Relaxed structures from a DFT study of the reaction Cl* + H* → HCl(g) (recombinative desorption) at neighbouring atoms of two dimers in one row (Ge-Cl and Ge-H) on otherwise clean Ge(001)-2×1, with one C atom as the first atom's partner in its dimer

They can include metastable forms and reference structures, such as a clean host or a free molecule. Learned potentials proposed many of the starting structures, and made any amorphous part.

A slab (CClGe111H33), relaxed in r2SCAN+rVV10 with the first 64 atoms held:
146
Lattice="16.001 0 0 0 16.001 0 0 0 25" pbc="T T F"
H 2 0.829 6
H 6 0.829 6
H 10.001 0.829 6
H 14.001 0.829 6
H 2 3.171 6
H 6 3.171 6
H 10.001 3.171 6
H 14.001 3.171 6
H 2 4.829 6
H 6 4.829 6
H 10.001 4.829 6
H 14.001 4.829 6
H 2 7.171 6
H 6 7.171 6
H 10.001 7.171 6
H 14.001 7.171 6
H 2 8.83 6
H 6 8.83 6
H 10.001 8.83 6
H 14.001 8.83 6
H 2 11.172 6
H 6 11.172 6
H 10.001 11.172 6
H 14.001 11.172 6
H 2 12.83 6
H 6 12.83 6
H 10.001 12.83 6
H 14.001 12.83 6
H 2 15.172 6
H 6 15.172 6
H 10.001 15.172 6
H 14.001 15.172 6
Ge 2 2 7
Ge 6 2 7
Ge 10.001 2 7
Ge 14.001 2 7
Ge 2 6 7
Ge 6 6 7
Ge 10.001 6 7
Ge 14.001 6 7
Ge 2 10.001 7
Ge 6 10.001 7
Ge 10.001 10.001 7
Ge 14.001 10.001 7
Ge 2 14.001 7
Ge 6 14.001 7
Ge 10.001 14.001 7
Ge 14.001 14.001 7
Ge 0 2 8.414
Ge 4 2 8.414
Ge 8.001 2 8.414
Ge 12.001 2 8.414
Ge 0 6 8.414
Ge 4 6 8.414
Ge 8.001 6 8.414
Ge 12.001 6 8.414
Ge 0 10.001 8.414
Ge 4 10.001 8.414
Ge 8.001 10.001 8.414
Ge 12.001 10.001 8.414
Ge 0 14.001 8.414
Ge 4 14.001 8.414
Ge 8.001 14.001 8.414
Ge 12.001 14.001 8.414
Ge 4.054 0.002 9.821
Ge 7.982 0.001 9.827
Ge 12.051 0.002 9.829
Ge 15.972 0.001 9.833
Ge 4.022 4.004 9.834
Ge 7.93 4.001 9.819
Ge 12.03 3.994 9.811
Ge 15.933 4.007 9.832
Ge 0.004 8 9.812
Ge 4.065 7.999 9.823
Ge 7.979 8.001 9.817
Ge 12.054 8.003 9.819
Ge 4.017 11.997 9.833
Ge 7.935 11.997 9.825
Ge 12.035 12.003 9.815
Ge 15.929 11.995 9.834
Ge 2.023 0 11.144
Ge 1.968 4.002 11.146
Ge 9.982 3.955 11.095
Ge 2.038 7.999 11.149
Ge 10.022 8.002 11.14
Ge 1.965 11.998 11.147
Ge 9.993 12.046 11.112
Ge 10.021 0.01 11.157
Ge 6.02 0.01 11.324
Ge 14.009 0.001 11.346
Ge 13.96 4.018 11.349
Ge 6.028 7.991 11.33
Ge 14.045 8.004 11.289
Ge 5.978 11.984 11.347
Ge 5.98 4.018 11.354
Ge 13.961 11.991 11.36
Ge 9.964 5.944 12.449
Ge 1.995 2 12.534
Ge 9.994 2.007 12.545
Ge 2.004 5.999 12.54
Ge 1.993 9.999 12.539
Ge 9.916 10.05 12.464
Ge 1.99 14.001 12.534
Ge 10.009 14.009 12.52
Ge 6.002 2.005 12.798
Ge 13.985 2.016 12.801
Ge 6.037 6.022 12.833
Ge 13.998 6.054 12.792
Ge 13.989 9.947 12.797
Ge 5.996 9.973 12.812
Ge 5.976 14.006 12.776
Ge 13.965 14 12.815
Ge 3.908 1.877 14.127
Ge 11.888 1.983 14.137
Ge 0.078 2.134 14.127
Ge 8.081 2.189 14.146
Ge 0.086 5.88 14.133
Ge 8.18 5.914 14.116
Ge 3.921 6.139 14.141
Ge 11.869 6.302 14.086
Ge 11.841 9.698 14.061
Ge 3.902 9.867 14.144
Ge 8.114 10.013 14.107
Ge 0.077 10.119 14.133
Ge 0.071 13.872 14.122
Ge 8.077 13.978 14.08
Ge 11.86 14 14.135
Ge 3.9 14.135 14.132
C 11.139 8.015 14.604
Ge 0.974 0 14.911
Ge 9.026 0.069 14.907
Ge 3.012 4.009 14.916
Ge 0.994 8.001 14.928
Ge 3.004 12.002 14.916
Ge 10.977 4.16 14.999
Ge 9.194 7.984 15.06
Ge 11.325 11.849 15.343
Ge 8.805 12.002 15.344
Ge 3.366 0.008 15.743
Ge 11.4 0 15.693
Ge 0.617 4.002 15.742
Ge 0.608 12.003 15.737
Ge 8.576 4.068 15.775
Ge 3.377 8.001 15.765
H 8.223 12.014 16.766
Cl 9.075 7.985 17.251

A slab (CClGe111H33), relaxed in r2SCAN+rVV10 with the first 64 atoms held:
146
Lattice="16.001 0 0 0 16.001 0 0 0 25" pbc="T T F"
H 2 0.829 6
H 6 0.829 6
H 10.001 0.829 6
H 14.001 0.829 6
H 2 3.171 6
H 6 3.171 6
H 10.001 3.171 6
H 14.001 3.171 6
H 2 4.829 6
H 6 4.829 6
H 10.001 4.829 6
H 14.001 4.829 6
H 2 7.171 6
H 6 7.171 6
H 10.001 7.171 6
H 14.001 7.171 6
H 2 8.83 6
H 6 8.83 6
H 10.001 8.83 6
H 14.001 8.83 6
H 2 11.172 6
H 6 11.172 6
H 10.001 11.172 6
H 14.001 11.172 6
H 2 12.83 6
H 6 12.83 6
H 10.001 12.83 6
H 14.001 12.83 6
H 2 15.172 6
H 6 15.172 6
H 10.001 15.172 6
H 14.001 15.172 6
Ge 2 2 7
Ge 6 2 7
Ge 10.001 2 7
Ge 14.001 2 7
Ge 2 6 7
Ge 6 6 7
Ge 10.001 6 7
Ge 14.001 6 7
Ge 2 10.001 7
Ge 6 10.001 7
Ge 10.001 10.001 7
Ge 14.001 10.001 7
Ge 2 14.001 7
Ge 6 14.001 7
Ge 10.001 14.001 7
Ge 14.001 14.001 7
Ge 0 2 8.414
Ge 4 2 8.414
Ge 8.001 2 8.414
Ge 12.001 2 8.414
Ge 0 6 8.414
Ge 4 6 8.414
Ge 8.001 6 8.414
Ge 12.001 6 8.414
Ge 0 10.001 8.414
Ge 4 10.001 8.414
Ge 8.001 10.001 8.414
Ge 12.001 10.001 8.414
Ge 0 14.001 8.414
Ge 4 14.001 8.414
Ge 8.001 14.001 8.414
Ge 12.001 14.001 8.414
Ge 4.058 0.001 9.823
Ge 7.988 0.001 9.829
Ge 12.051 0.001 9.831
Ge 15.975 0.001 9.833
Ge 4.022 4.004 9.834
Ge 7.932 4.001 9.819
Ge 12.03 3.995 9.812
Ge 15.934 4.007 9.832
Ge 0.001 8 9.813
Ge 4.061 7.999 9.823
Ge 7.972 7.998 9.81
Ge 12.052 8.001 9.818
Ge 4.019 11.997 9.833
Ge 7.943 11.999 9.823
Ge 12.035 12.003 9.814
Ge 15.931 11.996 9.834
Ge 2.026 0.001 11.144
Ge 1.969 4.003 11.146
Ge 9.983 3.952 11.1
Ge 10.01 7.995 11.124
Ge 1.967 12 11.148
Ge 9.995 12.033 11.114
Ge 2.035 8.001 11.15
Ge 10.025 15.996 11.168
Ge 6.025 0.008 11.326
Ge 14.011 0.001 11.346
Ge 13.961 4.019 11.348
Ge 6.026 7.991 11.328
Ge 14.04 8.011 11.292
Ge 5.984 11.987 11.343
Ge 5.982 4.016 11.353
Ge 13.962 11.993 11.358
Ge 9.955 5.947 12.446
Ge 1.997 2.001 12.534
Ge 9.997 2.001 12.548
Ge 2.001 6 12.54
Ge 1.995 10.001 12.542
Ge 9.947 10.029 12.452
Ge 1.996 14.003 12.536
Ge 10.025 13.992 12.534
Ge 6.004 2.004 12.799
Ge 13.99 2.017 12.801
Ge 6.033 6.021 12.83
Ge 14.001 6.057 12.79
Ge 6 9.976 12.805
Ge 13.983 9.956 12.802
Ge 5.985 14.004 12.78
Ge 13.974 14 12.816
Ge 3.909 1.877 14.128
Ge 11.895 1.982 14.139
Ge 0.083 2.134 14.129
Ge 8.084 2.18 14.149
Ge 0.085 5.883 14.137
Ge 8.175 5.906 14.119
Ge 3.919 6.14 14.14
Ge 11.862 6.3 14.069
Ge 11.825 9.76 14.055
Ge 3.908 9.869 14.143
Ge 8.13 10.015 14.082
Ge 0.076 10.123 14.135
Ge 0.078 13.872 14.125
Ge 8.088 13.972 14.087
Ge 11.877 14.02 14.149
Ge 3.907 14.134 14.134
C 11.131 8.027 14.614
Ge 0.978 0 14.913
Ge 9.035 0.066 14.913
Ge 3.012 4.01 14.916
Ge 0.993 8.005 14.93
Ge 3.01 12.002 14.92
Ge 10.966 4.158 14.986
Ge 9.168 7.985 15.062
Ge 11.318 11.878 15.372
Ge 8.805 11.99 15.352
Ge 3.371 0.008 15.744
Ge 11.406 0.01 15.708
Ge 0.618 4.003 15.745
Ge 0.614 12.003 15.74
Ge 8.575 4.063 15.776
Ge 3.378 8.003 15.763
H 8.204 11.989 16.765
Cl 9.086 8.009 17.252

A slab (CClGe111H33), relaxed in r2SCAN+rVV10 with the first 64 atoms held:
146
Lattice="16.001 0 0 0 16.001 0 0 0 25" pbc="T T F"
H 2 0.829 6
H 6 0.829 6
H 10.001 0.829 6
H 14.001 0.829 6
H 2 3.171 6
H 6 3.171 6
H 10.001 3.171 6
H 14.001 3.171 6
H 2 4.829 6
H 6 4.829 6
H 10.001 4.829 6
H 14.001 4.829 6
H 2 7.171 6
H 6 7.171 6
H 10.001 7.171 6
H 14.001 7.171 6
H 2 8.83 6
H 6 8.83 6
H 10.001 8.83 6
H 14.001 8.83 6
H 2 11.172 6
H 6 11.172 6
H 10.001 11.172 6
H 14.001 11.172 6
H 2 12.83 6
H 6 12.83 6
H 10.001 12.83 6
H 14.001 12.83 6
H 2 15.172 6
H 6 15.172 6
H 10.001 15.172 6
H 14.001 15.172 6
Ge 2 2 7
Ge 6 2 7
Ge 10.001 2 7
Ge 14.001 2 7
Ge 2 6 7
Ge 6 6 7
Ge 10.001 6 7
Ge 14.001 6 7
Ge 2 10.001 7
Ge 6 10.001 7
Ge 10.001 10.001 7
Ge 14.001 10.001 7
Ge 2 14.001 7
Ge 6 14.001 7
Ge 10.001 14.001 7
Ge 14.001 14.001 7
Ge 0 2 8.414
Ge 4 2 8.414
Ge 8.001 2 8.414
Ge 12.001 2 8.414
Ge 0 6 8.414
Ge 4 6 8.414
Ge 8.001 6 8.414
Ge 12.001 6 8.414
Ge 0 10.001 8.414
Ge 4 10.001 8.414
Ge 8.001 10.001 8.414
Ge 12.001 10.001 8.414
Ge 0 14.001 8.414
Ge 4 14.001 8.414
Ge 8.001 14.001 8.414
Ge 12.001 14.001 8.414
Ge 4.02 -0.001 9.831
Ge 7.947 0 9.835
Ge 12.014 0.003 9.825
Ge 15.936 0 9.826
Ge 4.058 4.001 9.825
Ge 7.975 4 9.821
Ge 12.07 3.998 9.818
Ge 15.972 4.006 9.837
Ge 4.008 8 9.825
Ge 7.926 8.004 9.806
Ge 12.025 8.001 9.811
Ge 15.956 8 9.806
Ge 4.066 11.998 9.829
Ge 7.979 11.999 9.83
Ge 12.069 12.002 9.819
Ge 15.974 11.994 9.84
Ge 2.025 4.002 11.145
Ge 10.032 3.97 11.116
Ge 9.97 8.033 11.096
Ge 2.029 12.001 11.146
Ge 10.043 12.068 11.131
Ge 1.968 15.999 11.144
Ge 9.982 0.008 11.16
Ge 1.967 8.001 11.15
Ge 6.025 3.996 11.335
Ge 5.969 8.005 11.32
Ge 13.999 7.992 11.291
Ge 5.979 15.988 11.344
Ge 13.964 15.999 11.334
Ge 14.009 4.019 11.36
Ge 6.028 11.996 11.351
Ge 14.007 11.977 11.36
Ge 9.984 6.004 12.418
Ge 9.927 10.046 12.446
Ge 1.996 2 12.53
Ge 1.994 5.999 12.539
Ge 1.994 10.003 12.538
Ge 1.996 14.002 12.538
Ge 10.006 2.012 12.554
Ge 9.968 14.028 12.558
Ge 5.996 1.997 12.801
Ge 13.99 2.002 12.8
Ge 5.981 6.014 12.779
Ge 13.963 6.049 12.807
Ge 13.976 9.936 12.801
Ge 5.996 9.976 12.808
Ge 6.02 13.993 12.823
Ge 13.981 13.994 12.797
Ge 8.112 6.009 14.046
Ge 8.081 1.836 14.147
Ge 0.082 1.867 14.124
Ge 3.903 2.124 14.13
Ge 3.906 5.871 14.138
Ge 0.07 6.135 14.127
Ge 11.81 6.198 14.09
Ge 11.825 9.704 14.069
Ge 0.074 9.854 14.132
Ge 8.122 10.04 14.086
Ge 3.903 10.124 14.137
Ge 11.897 13.826 14.138
Ge 3.912 13.863 14.132
Ge 0.074 14.126 14.123
Ge 8.119 14.057 14.149
Ge 11.913 2.168 14.158
C 11.149 7.977 14.541
Ge 9.033 3.947 14.918
Ge 0.972 4.002 14.907
Ge 3.003 7.997 14.923
Ge 0.966 11.992 14.908
Ge 3.007 15.991 14.914
Ge 10.988 15.989 14.919
Ge 9.207 8.01 15.031
Ge 8.778 12.011 15.35
Ge 11.314 11.778 15.546
Ge 3.363 3.995 15.745
Ge 11.404 4.18 15.688
Ge 3.356 11.997 15.746
Ge 0.615 15.996 15.739
Ge 8.613 15.957 15.733
Ge 0.615 7.992 15.751
H 8.153 11.963 16.756
Cl 9.13 7.948 17.217

A slab (CClGe111H33), relaxed in r2SCAN+rVV10 with the first 64 atoms held:
146
Lattice="16.001 0 0 0 16.001 0 0 0 25" pbc="T T F"
H 2 0.829 6
H 6 0.829 6
H 10.001 0.829 6
H 14.001 0.829 6
H 2 3.171 6
H 6 3.171 6
H 10.001 3.171 6
H 14.001 3.171 6
H 2 4.829 6
H 6 4.829 6
H 10.001 4.829 6
H 14.001 4.829 6
H 2 7.171 6
H 6 7.171 6
H 10.001 7.171 6
H 14.001 7.171 6
H 2 8.83 6
H 6 8.83 6
H 10.001 8.83 6
H 14.001 8.83 6
H 2 11.172 6
H 6 11.172 6
H 10.001 11.172 6
H 14.001 11.172 6
H 2 12.83 6
H 6 12.83 6
H 10.001 12.83 6
H 14.001 12.83 6
H 2 15.172 6
H 6 15.172 6
H 10.001 15.172 6
H 14.001 15.172 6
Ge 2 2 7
Ge 6 2 7
Ge 10.001 2 7
Ge 14.001 2 7
Ge 2 6 7
Ge 6 6 7
Ge 10.001 6 7
Ge 14.001 6 7
Ge 2 10.001 7
Ge 6 10.001 7
Ge 10.001 10.001 7
Ge 14.001 10.001 7
Ge 2 14.001 7
Ge 6 14.001 7
Ge 10.001 14.001 7
Ge 14.001 14.001 7
Ge 0 2 8.414
Ge 4 2 8.414
Ge 8.001 2 8.414
Ge 12.001 2 8.414
Ge 0 6 8.414
Ge 4 6 8.414
Ge 8.001 6 8.414
Ge 12.001 6 8.414
Ge 0 10.001 8.414
Ge 4 10.001 8.414
Ge 8.001 10.001 8.414
Ge 12.001 10.001 8.414
Ge 0 14.001 8.414
Ge 4 14.001 8.414
Ge 8.001 14.001 8.414
Ge 12.001 14.001 8.414
Ge 4.022 -0.001 9.831
Ge 7.949 0 9.834
Ge 12.014 0.003 9.825
Ge 15.938 0.001 9.826
Ge 4.06 4.001 9.825
Ge 7.979 3.997 9.819
Ge 12.069 3.997 9.819
Ge 15.972 4.007 9.839
Ge 4.01 8 9.826
Ge 7.934 8.004 9.807
Ge 12.022 8.001 9.813
Ge 15.955 8 9.808
Ge 4.065 11.999 9.829
Ge 7.978 12.002 9.823
Ge 12.064 12.002 9.819
Ge 15.975 11.994 9.839
Ge 1.971 -0.001 11.144
Ge 2.027 4.002 11.145
Ge 10.031 3.973 11.118
Ge 9.969 8.023 11.105
Ge 2.029 12.001 11.147
Ge 10.033 12.054 11.124
Ge 9.984 0.007 11.164
Ge 1.968 8 11.15
Ge 13.966 0.004 11.333
Ge 6.029 3.997 11.334
Ge 5.976 8.003 11.318
Ge 13.996 7.988 11.294
Ge 6.031 11.997 11.347
Ge 5.982 15.992 11.343
Ge 14.008 4.023 11.362
Ge 14.005 11.976 11.356
Ge 10.007 5.996 12.431
Ge 9.952 10.043 12.45
Ge 1.999 2 12.531
Ge 1.997 5.999 12.541
Ge 1.997 10.002 12.539
Ge 1.999 14.002 12.537
Ge 9.968 14.016 12.547
Ge 10.008 2.011 12.556
Ge 6 1.999 12.802
Ge 13.993 2.006 12.802
Ge 5.99 6.013 12.78
Ge 13.959 6.049 12.817
Ge 13.986 9.938 12.8
Ge 6 9.976 12.802
Ge 6.02 13.995 12.819
Ge 13.997 13.995 12.787
Ge 8.125 6.003 14.045
Ge 0.087 1.87 14.126
Ge 3.907 2.126 14.131
Ge 3.913 5.87 14.138
Ge 0.072 6.137 14.129
Ge 11.806 6.183 14.105
Ge 11.829 9.71 14.052
Ge 0.08 9.853 14.136
Ge 8.131 10.022 14.074
Ge 3.909 10.124 14.137
Ge 3.915 13.865 14.131
Ge 11.907 13.869 14.116
Ge 0.082 14.126 14.127
Ge 8.121 14.07 14.146
Ge 8.086 1.844 14.15
Ge 11.917 2.19 14.162
C 11.152 7.975 14.6
Ge 10.986 0.019 14.932
Ge 9.051 3.949 14.931
Ge 0.976 4.006 14.91
Ge 3.01 7.997 14.924
Ge 0.971 11.991 14.911
Ge 3.011 15.993 14.915
Ge 9.201 8.003 15.049
Ge 8.746 12.011 15.338
Ge 11.267 11.8 15.427
Ge 3.368 3.996 15.746
Ge 11.415 4.181 15.722
Ge 3.363 11.998 15.745
Ge 0.619 15.999 15.741
Ge 8.609 15.964 15.736
Ge 0.623 7.991 15.755
H 8.182 11.957 16.768
Cl 9.076 7.957 17.233

A slab (CGe111H32), relaxed in r2SCAN+rVV10 with the first 64 atoms held:
144
Lattice="16.001 0 0 0 16.001 0 0 0 25" pbc="T T F"
H 2 0.829 6
H 6 0.829 6
H 10.001 0.829 6
H 14.001 0.829 6
H 2 3.171 6
H 6 3.171 6
H 10.001 3.171 6
H 14.001 3.171 6
H 2 4.829 6
H 6 4.829 6
H 10.001 4.829 6
H 14.001 4.829 6
H 2 7.171 6
H 6 7.171 6
H 10.001 7.171 6
H 14.001 7.171 6
H 2 8.83 6
H 6 8.83 6
H 10.001 8.83 6
H 14.001 8.83 6
H 2 11.172 6
H 6 11.172 6
H 10.001 11.172 6
H 14.001 11.172 6
H 2 12.83 6
H 6 12.83 6
H 10.001 12.83 6
H 14.001 12.83 6
H 2 15.172 6
H 6 15.172 6
H 10.001 15.172 6
H 14.001 15.172 6
Ge 2 2 7
Ge 6 2 7
Ge 10.001 2 7
Ge 14.001 2 7
Ge 2 6 7
Ge 6 6 7
Ge 10.001 6 7
Ge 14.001 6 7
Ge 2 10.001 7
Ge 6 10.001 7
Ge 10.001 10.001 7
Ge 14.001 10.001 7
Ge 2 14.001 7
Ge 6 14.001 7
Ge 10.001 14.001 7
Ge 14.001 14.001 7
Ge 0 2 8.414
Ge 4 2 8.414
Ge 8.001 2 8.414
Ge 12.001 2 8.414
Ge 0 6 8.414
Ge 4 6 8.414
Ge 8.001 6 8.414
Ge 12.001 6 8.414
Ge 0 10.001 8.414
Ge 4 10.001 8.414
Ge 8.001 10.001 8.414
Ge 12.001 10.001 8.414
Ge 0 14.001 8.414
Ge 4 14.001 8.414
Ge 8.001 14.001 8.414
Ge 12.001 14.001 8.414
Ge 7.951 0 9.835
Ge 12.011 0.003 9.826
Ge 15.941 0.001 9.824
Ge 4.057 4.001 9.825
Ge 7.973 3.992 9.811
Ge 12.068 3.993 9.815
Ge 15.967 4.007 9.841
Ge 4.025 8.002 9.832
Ge 7.961 8.008 9.821
Ge 12.026 8.002 9.813
Ge 15.959 7.999 9.811
Ge 4.062 11.998 9.829
Ge 7.962 12.007 9.812
Ge 12.053 12.002 9.816
Ge 15.971 11.993 9.841
Ge 4.026 15.999 9.832
Ge 1.973 -0.001 11.143
Ge 2.024 4.003 11.146
Ge 10.023 3.961 11.098
Ge 1.977 7.999 11.149
Ge 9.996 8.022 11.139
Ge 2.027 12.001 11.148
Ge 10.008 12.069 11.102
Ge 9.982 0.007 11.173
Ge 13.967 0.007 11.327
Ge 6.028 3.996 11.332
Ge 5.998 8.014 11.331
Ge 13.997 7.977 11.298
Ge 6.025 12.003 11.35
Ge 5.985 15.986 11.348
Ge 14.002 4.025 11.367
Ge 13.993 11.97 11.355
Ge 10.046 5.962 12.425
Ge 1.998 2 12.53
Ge 1.998 5.999 12.542
Ge 2.002 10 12.538
Ge 9.99 10.082 12.467
Ge 2.001 14.004 12.538
Ge 9.945 14.008 12.543
Ge 10.003 2.017 12.554
Ge 5.995 1.999 12.8
Ge 13.994 2.004 12.803
Ge 5.992 6.012 12.782
Ge 13.945 6.045 12.836
Ge 13.997 9.931 12.803
Ge 6.025 9.991 12.823
Ge 6.037 13.994 12.833
Ge 14.01 13.994 12.774
Ge 8.143 5.97 14.027
Ge 0.087 1.87 14.127
Ge 3.904 2.125 14.131
Ge 3.914 5.869 14.14
Ge 0.072 6.136 14.129
Ge 11.787 6.143 14.132
Ge 11.859 9.664 14.099
Ge 0.09 9.85 14.143
Ge 3.916 10.129 14.134
Ge 8.152 10.167 14.135
Ge 3.92 13.865 14.128
Ge 11.917 13.927 14.107
Ge 0.084 14.128 14.13
Ge 8.076 1.832 14.154
Ge 11.915 2.194 14.16
Ge 8.129 13.971 14.185
C 11.084 7.943 14.597
Ge 9.218 8.035 14.816
Ge 10.926 0.045 14.92
Ge 9.078 3.916 14.939
Ge 0.977 4.006 14.911
Ge 3.017 8 14.924
Ge 0.975 11.992 14.913
Ge 3.014 15.99 14.918
Ge 10.934 11.806 15.009
Ge 0.62 -0.001 15.744
Ge 3.368 3.994 15.747
Ge 11.434 4.154 15.745
Ge 3.365 12 15.742
Ge 8.546 12.027 15.75
Ge 8.569 15.932 15.718
Ge 0.633 7.986 15.758

A slab (CGe111H32), relaxed in r2SCAN+rVV10 with the first 64 atoms held:
144
Lattice="16.001 0 0 0 16.001 0 0 0 25" pbc="T T F"
H 2 0.829 6
H 6 0.829 6
H 10.001 0.829 6
H 14.001 0.829 6
H 2 3.171 6
H 6 3.171 6
H 10.001 3.171 6
H 14.001 3.171 6
H 2 4.829 6
H 6 4.829 6
H 10.001 4.829 6
H 14.001 4.829 6
H 2 7.171 6
H 6 7.171 6
H 10.001 7.171 6
H 14.001 7.171 6
H 2 8.83 6
H 6 8.83 6
H 10.001 8.83 6
H 14.001 8.83 6
H 2 11.172 6
H 6 11.172 6
H 10.001 11.172 6
H 14.001 11.172 6
H 2 12.83 6
H 6 12.83 6
H 10.001 12.83 6
H 14.001 12.83 6
H 2 15.172 6
H 6 15.172 6
H 10.001 15.172 6
H 14.001 15.172 6
Ge 2 2 7
Ge 6 2 7
Ge 10.001 2 7
Ge 14.001 2 7
Ge 2 6 7
Ge 6 6 7
Ge 10.001 6 7
Ge 14.001 6 7
Ge 2 10.001 7
Ge 6 10.001 7
Ge 10.001 10.001 7
Ge 14.001 10.001 7
Ge 2 14.001 7
Ge 6 14.001 7
Ge 10.001 14.001 7
Ge 14.001 14.001 7
Ge 0 2 8.414
Ge 4 2 8.414
Ge 8.001 2 8.414
Ge 12.001 2 8.414
Ge 0 6 8.414
Ge 4 6 8.414
Ge 8.001 6 8.414
Ge 12.001 6 8.414
Ge 0 10.001 8.414
Ge 4 10.001 8.414
Ge 8.001 10.001 8.414
Ge 12.001 10.001 8.414
Ge 0 14.001 8.414
Ge 4 14.001 8.414
Ge 8.001 14.001 8.414
Ge 12.001 14.001 8.414
Ge 4.061 0 9.824
Ge 7.99 0 9.831
Ge 12.054 0 9.829
Ge 15.978 0 9.831
Ge 4.018 4.004 9.833
Ge 7.923 3.996 9.813
Ge 12.025 3.993 9.81
Ge 15.928 4.007 9.834
Ge 0.005 8.001 9.816
Ge 4.075 8 9.83
Ge 7.992 8.001 9.823
Ge 12.053 8 9.82
Ge 4.018 11.996 9.833
Ge 7.923 12.005 9.813
Ge 12.026 12.007 9.809
Ge 15.927 11.994 9.835
Ge 2.028 0.001 11.144
Ge 9.972 3.943 11.085
Ge 1.965 4.002 11.146
Ge 2.043 8.002 11.149
Ge 1.965 11.999 11.146
Ge 9.973 12.058 11.084
Ge 10.031 0 11.168
Ge 10.029 8.001 11.154
Ge 6.028 0 11.331
Ge 14.015 0.001 11.341
Ge 6.045 8 11.344
Ge 14.041 8.001 11.295
Ge 5.976 4.013 11.351
Ge 13.952 4.017 11.355
Ge 5.977 11.988 11.35
Ge 13.952 11.985 11.355
Ge 9.986 5.922 12.45
Ge 1.995 2.001 12.535
Ge 9.991 2.005 12.539
Ge 2.001 6.001 12.539
Ge 2.002 10.002 12.541
Ge 9.984 10.081 12.45
Ge 1.995 14.001 12.532
Ge 9.992 13.996 12.537
Ge 6 2.001 12.794
Ge 13.984 2.009 12.802
Ge 6.035 6.015 12.834
Ge 13.989 6.053 12.805
Ge 13.988 9.948 12.804
Ge 6.035 9.986 12.831
Ge 6.001 14 12.795
Ge 13.983 13.993 12.804
Ge 3.909 1.872 14.128
Ge 11.887 1.954 14.135
Ge 0.078 2.129 14.126
Ge 8.083 2.142 14.136
Ge 8.175 5.844 14.133
Ge 0.084 5.88 14.136
Ge 3.919 6.132 14.139
Ge 11.843 6.282 14.089
Ge 11.842 9.721 14.087
Ge 3.921 9.87 14.14
Ge 0.083 10.118 14.137
Ge 8.173 10.154 14.133
Ge 0.08 13.868 14.125
Ge 8.085 13.856 14.134
Ge 3.908 14.13 14.126
Ge 11.886 14.051 14.136
C 11.066 8.001 14.609
Ge 9.192 8 14.822
Ge 8.986 -0.001 14.887
Ge 3.012 4.002 14.917
Ge 1 7.999 14.928
Ge 3.012 11.999 14.917
Ge 0.978 15.999 14.911
Ge 11.003 4.118 15.009
Ge 11.004 11.885 15.009
Ge 3.368 0 15.74
Ge 11.363 0.002 15.717
Ge 0.617 3.998 15.741
Ge 0.617 12 15.741
Ge 8.591 3.999 15.784
Ge 3.384 8.001 15.755
Ge 8.591 12 15.783
